Relaxed crystal structures

OsInGa2 (P42/mnm), relaxed in r2SCAN:
{"group": "P4_2/mnm", "cell": {"a": 6.861, "c": 6.517}, "sites": [["Os", "4f", 0.3449, 0.3449, 0], ["In", "4c", 0, 0.5, 0], ["Ga", "8j", 0.1505, 0.1505, 0.2627]]}

OsInGa2 (P-421m), relaxed in r2SCAN:
{"group": "P-42_1m", "cell": {"a": 6.56, "c": 7.232}, "sites": [["Os", "4e", 0.3378, 0.8378, 0.7296], ["In", "4e", 0.163, 0.663, 0.0201], ["Ga", "4e", 0.152, 0.652, 0.4856], ["Ga", "4d", 0, 0, 0.2727]]}

OsInGa2 (P21/c), relaxed in r2SCAN:
{"group": "P2_1/n", "cell": {"a": 6.557, "b": 6.57, "c": 7.229, "beta": 93.62}, "sites": [["Os", "4e", 0.3371, 0.3381, 0.987], ["In", "4e", 0.1499, 0.1496, 0.2516], ["Ga", "4e", 0.1627, 0.1615, 0.7189], ["Ga", "2c", 0, 0.5, 0], ["Ga", "2b", 0.5, 0, 0]]}

OsInGa2 (Pmn21), relaxed in r2SCAN:
{"group": "Pmn2_1", "cell": {"a": 7.228, "b": 6.548, "c": 6.579}, "sites": [["Os", "2a", 0, 0.1116, 0.338], ["Os", "2a", 0, 0.4335, 0.664], ["Ga", "2a", 0, 0.7651, 0.5], ["Ga", "2a", 0, 0.2812, 0.0052], ["In", "4b", 0.2605, 0.8971, 0.1582], ["Ga", "4b", 0.2725, 0.5846, 0.8414]]}

OsInGa2 (P42nm), relaxed in r2SCAN:
{"group": "P4_2nm", "cell": {"a": 6.567, "c": 7.284}, "sites": [["Os", "4c", 0.3374, 0.3374, 0], ["In", "4c", 0.1612, 0.1612, 0.2708], ["Ga", "4c", 0.1549, 0.1549, 0.7337], ["Ga", "4b", 0, 0.5, 0.0073]]}
